Relaxed structures: Si0.15625Ge0.75Sn0.09375/Ge on Si0.875Sn0.125(110)

Each layer is strained to the substrate's lattice, and an alloy is one quasirandom cell.

Bulk Si0.15625Ge0.75Sn0.09375, strained in its (110) plane (24 Ge, 5 Si and 3 Sn atoms), relaxed in r2SCAN+rVV10:
32
Lattice="7.8758 0 0 0 11.138 0 0 0 8.1567" pbc="T T T"
Ge 5.918 4.219 0.895
Ge 7.869 0.005 0.975
Ge 1.955 4.138 0.976
Ge 0.014 5.618 0.966
Ge 3.922 5.584 0.981
Ge 1.967 9.764 0.993
Ge 5.901 9.78 1.007
Si 3.938 11.108 0.998
Ge 1.954 2.691 2.938
Ge 3.952 7.032 2.941
Ge 0.059 1.256 3.035
Ge 3.877 1.258 3.015
Ge 7.858 6.963 3.041
Ge 1.951 8.399 3.035
Ge 5.923 8.424 3.023
Sn 5.919 2.803 3.05
Sn 1.886 4.035 5.121
Sn 4.001 5.671 5.112
Ge 1.961 9.715 5.123
Ge 5.913 9.741 5.111
Ge 3.921 11.134 5.124
Ge 0.016 0.023 5.152
Ge 6.004 4.139 5.244
Ge 7.824 5.69 5.153
Ge 3.957 1.373 7.187
Si 7.868 1.38 7.178
Si 1.941 2.669 7.247
Si 5.948 2.75 7.168
Si 0 7.002 7.155
Ge 3.93 7.068 7.236
Ge 1.927 8.381 7.158
Ge 5.941 8.396 7.172

A superlattice of the two layers (112 Ge, 10 Si and 6 Sn atoms), relaxed in r2SCAN:
128
Lattice="7.8758 0 0 0 11.138 0 0 0 32.407" pbc="T T T"
Ge 5.905 4.253 0.93
Ge 1.965 4.167 1.004
Ge 0.016 5.614 1.032
Ge 3.916 5.617 0.974
Ge 1.988 9.727 0.992
Ge 5.884 9.756 0.982
Ge 0.006 11.105 0.969
Si 3.928 11.106 1.013
Ge 1.952 2.67 2.927
Ge 3.953 7.055 2.939
Ge 0.054 1.23 3.027
Ge 3.879 1.247 3.028
Ge 5.923 8.443 3.032
Sn 5.92 2.79 3.054
Ge 7.853 6.975 3.077
Ge 1.948 8.403 3.057
Sn 1.884 4.025 5.111
Sn 3.999 5.663 5.097
Ge 1.959 9.721 5.138
Ge 5.913 9.748 5.122
Ge 3.92 11.136 5.139
Ge 0.015 0.027 5.163
Ge 7.825 5.684 5.17
Ge 6.004 4.132 5.25
Ge 3.956 1.377 7.193
Si 7.868 1.384 7.185
Si 1.94 2.672 7.249
Si 5.947 2.75 7.18
Si 0 6.998 7.167
Ge 3.927 7.057 7.232
Ge 1.926 8.378 7.168
Ge 5.94 8.388 7.174
Ge 7.867 0.006 9.136
Ge 1.954 4.137 9.137
Ge 5.918 4.214 9.067
Ge 0.013 5.615 9.128
Ge 3.922 5.58 9.143
Ge 1.968 9.766 9.157
Ge 5.899 9.776 9.163
Si 3.939 11.109 9.152
Ge 1.955 2.694 11.102
Ge 3.95 7.024 11.11
Ge 0.057 1.258 11.198
Ge 3.877 1.258 11.164
Sn 5.917 2.807 11.233
Ge 7.858 6.963 11.194
Ge 1.951 8.394 11.194
Ge 5.92 8.419 11.179
Ge 0.02 0.01 13.305
Sn 1.886 4.037 13.291
Sn 3.997 5.682 13.301
Ge 7.83 5.697 13.301
Ge 1.963 9.697 13.286
Ge 5.912 9.738 13.262
Ge 3.918 11.126 13.26
Ge 6.007 4.154 13.427
Ge 3.96 1.394 15.286
Si 7.866 1.36 15.328
Si 5.958 2.742 15.337
Si 7.867 6.989 15.306
Ge 1.921 8.377 15.339
Ge 5.951 8.404 15.329
Si 1.933 2.659 15.414
Ge 3.943 7.071 15.442
Ge 3.952 0.007 17.303
Ge 7.862 0.047 17.323
Ge 1.959 4.14 17.291
Ge 5.921 4.134 17.285
Ge 3.943 5.546 17.324
Ge 7.873 5.581 17.251
Ge 1.949 9.778 17.323
Ge 5.928 9.757 17.343
Ge 0.001 1.408 19.337
Ge 3.938 1.393 19.316
Ge 1.971 2.81 19.336
Ge 5.907 2.806 19.33
Ge 0.006 6.938 19.295
Ge 3.935 6.931 19.331
Ge 5.908 8.342 19.323
Ge 1.971 8.359 19.31
Ge 0.001 0.005 21.33
Ge 3.939 0.007 21.328
Ge 1.973 4.174 21.349
Ge 5.905 4.178 21.339
Ge 0.003 5.58 21.327
Ge 1.97 9.733 21.328
Ge 5.907 9.731 21.331
Ge 3.936 5.584 21.355
Ge 0 1.38 23.345
Ge 3.939 1.38 23.348
Ge 5.908 2.792 23.343
Ge 0.001 6.957 23.343
Ge 1.969 8.367 23.347
Ge 1.969 2.789 23.351
Ge 3.938 6.961 23.356
Ge 5.908 8.366 23.351
Ge 0 0.009 25.361
Ge 3.939 0.008 25.368
Ge 1.969 4.168 25.36
Ge 5.907 4.172 25.352
Ge 0.001 5.581 25.36
Ge 3.937 5.58 25.359
Ge 1.968 9.739 25.361
Ge 5.909 9.739 25.364
Ge 3.94 1.386 27.384
Ge 7.873 1.385 27.372
Ge 1.967 2.79 27.369
Ge 5.908 2.795 27.359
Ge 0 6.952 27.382
Ge 3.937 6.958 27.365
Ge 1.967 8.367 27.375
Ge 5.908 8.365 27.378
Ge 3.941 0.02 29.41
Ge 7.87 0.021 29.394
Ge 1.971 4.165 29.377
Ge 5.903 4.16 29.371
Ge 3.938 5.57 29.361
Ge 7.874 5.571 29.4
Ge 5.906 9.74 29.395
Ge 1.968 9.756 29.382
Ge 0.002 1.405 31.407
Ge 1.977 2.801 31.394
Ge 5.896 2.797 31.389
Ge 0.012 6.967 31.407
Ge 3.923 6.951 31.356
Ge 5.898 8.349 31.4
Ge 1.976 8.369 31.378
Ge 3.933 1.363 31.46
